Relaxed surfaces of Tb2SeS (R3m)

Miller indices refer to the conventional cell with roughly a = 3.9 Å, c = 20.8 Å. A slab's termination, or an adsorbate's site, needn't be the most stable one. Unless it was free, the lattice is the bulk crystal's, which may come from another functional.

A (01-12) slab (3 S, 3 Se and 6 Tb atoms), relaxed in RPBE with the first 7 atoms held:
12
Lattice="3.9549 0 0 0 7.347 0 0 0 23.5845" pbc="T T F"
Se 0 1.045 6.431
Tb 1.977 6.411 7.094
S 0 4.518 7.426
Tb 1.977 2.606 8.076
Se 1.977 0.044 9.695
Tb 0 5.218 10.186
S 1.977 3.425 10.801
Tb 0 1.554 11.415
Se 0 6.288 12.96
Tb 1.977 4.108 13.374
Tb 1.977 0.57 14.348
S 0 2.443 14.272

A (01-12) slab with OH added as an adsorbate (1 H, 1 O, 6 S, 6 Se and 12 Tb atoms), relaxed in RPBE with the first 14 atoms held:
26
Lattice="-7.9098 0 0 -3.9549 -7.347 0 0 0 23.5845" pbc="T T F"
Se -7.91 -6.302 6.431
Se -3.955 -6.302 6.431
Tb -5.932 -0.936 7.094
Tb -1.977 -0.936 7.094
S -7.91 -2.829 7.426
S -3.955 -2.829 7.426
Tb -9.887 -4.741 8.076
Tb -5.932 -4.741 8.076
Se -9.887 -7.303 9.695
Se -5.932 -7.303 9.695
Tb -7.91 -2.129 10.186
Tb -3.955 -2.129 10.186
S -9.887 -3.922 10.801
S -5.932 -3.922 10.801
Tb -7.91 -5.776 11.388
Tb -3.955 -5.796 11.443
Se -3.955 -1.019 12.868
Se -7.91 -1.005 13.048
Tb -5.886 -3.209 13.35
Tb -2.024 -3.209 13.35
S -7.91 -4.81 14.123
S -3.955 -4.938 14.318
Tb -9.726 -6.792 14.533
Tb -6.094 -6.792 14.534
O -7.909 -7.203 15.968
H -3.954 -0.628 16.553

A (01-12) slab with N added as an adsorbate (1 N, 6 S, 6 Se and 12 Tb atoms), relaxed in RPBE with the first 14 atoms held:
25
Lattice="-7.9098 0 0 -3.9549 -7.347 0 0 0 23.5845" pbc="T T F"
Se -7.91 -6.302 6.431
Se -3.955 -6.302 6.431
Tb -5.932 -0.936 7.094
Tb -1.977 -0.936 7.094
S -7.91 -2.829 7.426
S -3.955 -2.829 7.426
Tb -9.887 -4.741 8.076
Tb -5.932 -4.741 8.076
Se -9.887 -7.303 9.695
Se -5.932 -7.303 9.695
Tb -7.91 -2.129 10.186
Tb -3.955 -2.129 10.186
S -9.887 -3.922 10.801
S -5.932 -3.922 10.801
Tb -7.91 -5.732 11.329
Tb -3.955 -5.768 11.473
Se -3.955 -0.953 12.83
Se -7.91 -0.982 13.188
Tb -5.867 -3.116 13.302
Tb -2.043 -3.117 13.302
S -7.91 -4.73 14.016
S -3.955 -4.822 14.292
Tb -9.567 -6.765 14.739
Tb -6.255 -6.765 14.741
N -7.911 -7.278 15.871

A (01-12) slab (6 S, 6 Se and 12 Tb atoms), relaxed in RPBE with the first 14 atoms held:
24
Lattice="-7.9098 0 0 -3.9549 -7.347 0 0 0 23.5845" pbc="T T F"
Se -7.91 -6.302 6.431
Se -3.955 -6.302 6.431
Tb -5.932 -0.936 7.094
Tb -1.977 -0.936 7.094
S -7.91 -2.829 7.426
S -3.955 -2.829 7.426
Tb -9.887 -4.741 8.076
Tb -5.932 -4.741 8.076
Se -9.887 -7.303 9.695
Se -5.932 -7.303 9.695
Tb -7.91 -2.129 10.186
Tb -3.955 -2.129 10.186
S -9.887 -3.922 10.801
S -5.932 -3.922 10.801
Tb -7.91 -5.794 11.412
Tb -3.955 -5.795 11.416
Se -7.91 -1.055 12.962
Se -3.955 -1.052 12.954
Tb -5.93 -3.234 13.375
Tb -1.98 -3.234 13.375
Tb -9.884 -6.77 14.349
Tb -5.936 -6.77 14.349
S -7.91 -4.894 14.263
S -3.955 -4.898 14.27
